Relaxed crystal structures

CdS2 (Pa-3), relaxed in r2SCAN+rVV10:
{"group": "Pa-3", "cell": {"a": 6.314}, "sites": [["Cd", "4a", 0, 0, 0], ["S", "8c", 0.4049, 0.4049, 0.4049]]}

Cd3In2S6 (R3), relaxed in r2SCAN+rVV10:
{"group": "R3", "cell": {"a": 7.047, "c": 19.707}, "sites": [["Cd", "9b", 0.001, 0.3098, 0], ["In", "3a", 0, 0, 0.1669], ["In", "3a", 0, 0, 0.4999], ["S", "3a", 0, 0, 0.2929], ["S", "3a", 0, 0, 0.6261], ["S", "3a", 0, 0, 0.9428], ["S", "9b", -0.0047, 0.3329, 0.1288]]}

Cd3In2S6 (Cm), relaxed in r2SCAN+rVV10:
{"group": "Cm", "cell": {"a": 7.035, "b": 12.195, "c": 6.955, "beta": 109.33}, "sites": [["In", "4b", 0, 0.3338, 0], ["Cd", "4b", -0.0067, 0.155, 0.4976], ["Cd", "2a", 0.5358, 0, 0.5048], ["S", "2a", 0.3686, 0, 0.1193], ["S", "4b", 0.3735, 0.3364, 0.1113], ["S", "4b", 0.3792, 0.1663, 0.6219], ["S", "2a", 0.9018, 0, 0.675]]}

AgIn5S8 (F-43m), relaxed in r2SCAN+rVV10:
{"group": "F-43m", "cell": {"a": 10.835}, "sites": [["Ag", "4a", 0, 0, 0], ["In", "4c", 0.25, 0.25, 0.25], ["In", "16e", 0.6308, 0.6308, 0.6308], ["S", "16e", 0.3839, 0.3839, 0.3839], ["S", "16e", 0.8679, 0.8679, 0.8679]]}
